Relaxed crystal structures

Zn2Cr3O8 (P63mc), relaxed in HSE06:
{"group": "P6_3mc", "cell": {"a": 5.756, "c": 9.409}, "sites": [["Zn", "2b", "1/3", "2/3", 0], ["Zn", "2b", "1/3", "2/3", 0.3997], ["Cr", "6c", 0.1626, 0.8374, 0.6819], ["O", "2a", 0, 0, 0.0752], ["O", "2b", "1/3", "2/3", 0.7913], ["O", "6c", 0.1605, 0.8395, 0.2759], ["O", "6c", 0.4809, 0.5191, 0.565]]}
